Relaxed crystal structures

Co2P (Pnma), relaxed in PBE:
{"group": "Pnma", "cell": {"a": 5.518, "b": 3.507, "c": 6.585}, "sites": [["Co", "4c", 0.032, 0.25, 0.1675], ["Co", "4c", 0.1441, 0.25, 0.5656], ["P", "4c", 0.251, 0.25, 0.8791]]}

MnNiP (Pnma), relaxed in PBE:
{"group": "Pnma", "cell": {"a": 5.87, "b": 3.441, "c": 6.756}, "sites": [["Mn", "4c", 0.0325, 0.25, 0.1588], ["Ni", "4c", 0.1385, 0.25, 0.5657], ["P", "4c", 0.2591, 0.25, 0.8709]]}

FeNiP (Pnma), relaxed in PBE:
{"group": "Pnma", "cell": {"a": 5.589, "b": 3.511, "c": 6.736}, "sites": [["Fe", "4c", 0.0278, 0.25, 0.1668], ["Ni", "4c", 0.1406, 0.25, 0.5649], ["P", "4c", 0.2437, 0.25, 0.8777]]}

FeNiSi (Pnma), relaxed in PBE:
{"group": "Pnma", "cell": {"a": 5.48, "b": 3.625, "c": 6.863}, "sites": [["Fe", "4c", 0.0349, 0.25, 0.1815], ["Ni", "4c", 0.1485, 0.25, 0.5576], ["Si", "4c", 0.2401, 0.25, 0.8761]]}

Co2Ge (Pnma), relaxed in PBE:
{"group": "Pnma", "cell": {"a": 5.041, "b": 3.833, "c": 7.218}, "sites": [["Co", "4c", 0.0369, 0.25, 0.2213], ["Co", "4c", 0.1741, 0.25, 0.5625], ["Ge", "4c", 0.2035, 0.25, 0.8938]]}

FeNiGe (Pnma), relaxed in PBE:
{"group": "Pnma", "cell": {"a": 5.39, "b": 3.813, "c": 7.182}, "sites": [["Fe", "4c", 0.0417, 0.25, 0.2028], ["Ni", "4c", 0.1583, 0.25, 0.5593], ["Ge", "4c", 0.2235, 0.25, 0.8843]]}

ZrMnP (Pnma), relaxed in PBE:
{"group": "Pnma", "cell": {"a": 6.436, "b": 3.634, "c": 7.51}, "sites": [["Zr", "4c", 0.0304, 0.25, 0.1756], ["Mn", "4c", 0.1351, 0.25, 0.5595], ["P", "4c", 0.2685, 0.25, 0.8735]]}

FeRhGe (Pnma), relaxed in PBE:
{"group": "Pnma", "cell": {"a": 5.093, "b": 3.986, "c": 8.026}, "sites": [["Fe", "4c", 0.0443, 0.25, 0.2356], ["Rh", "4c", 0.198, 0.25, 0.5585], ["Ge", "4c", 0.2018, 0.25, 0.8817]]}

FeCoAs (Pnma), relaxed in PBE:
{"group": "Pnma", "cell": {"a": 5.935, "b": 3.663, "c": 6.816}, "sites": [["Fe", "4c", 0.0333, 0.25, 0.167], ["Co", "4c", 0.1402, 0.25, 0.5618], ["As", "4c", 0.255, 0.25, 0.8764]]}

Fe2P (Pnma), relaxed in PBE:
{"group": "Pnma", "cell": {"a": 5.599, "b": 3.569, "c": 6.509}, "sites": [["Fe", "4c", 0.0292, 0.25, 0.1693], ["Fe", "4c", 0.1439, 0.25, 0.5656], ["P", "4c", 0.2566, 0.25, 0.8814]]}
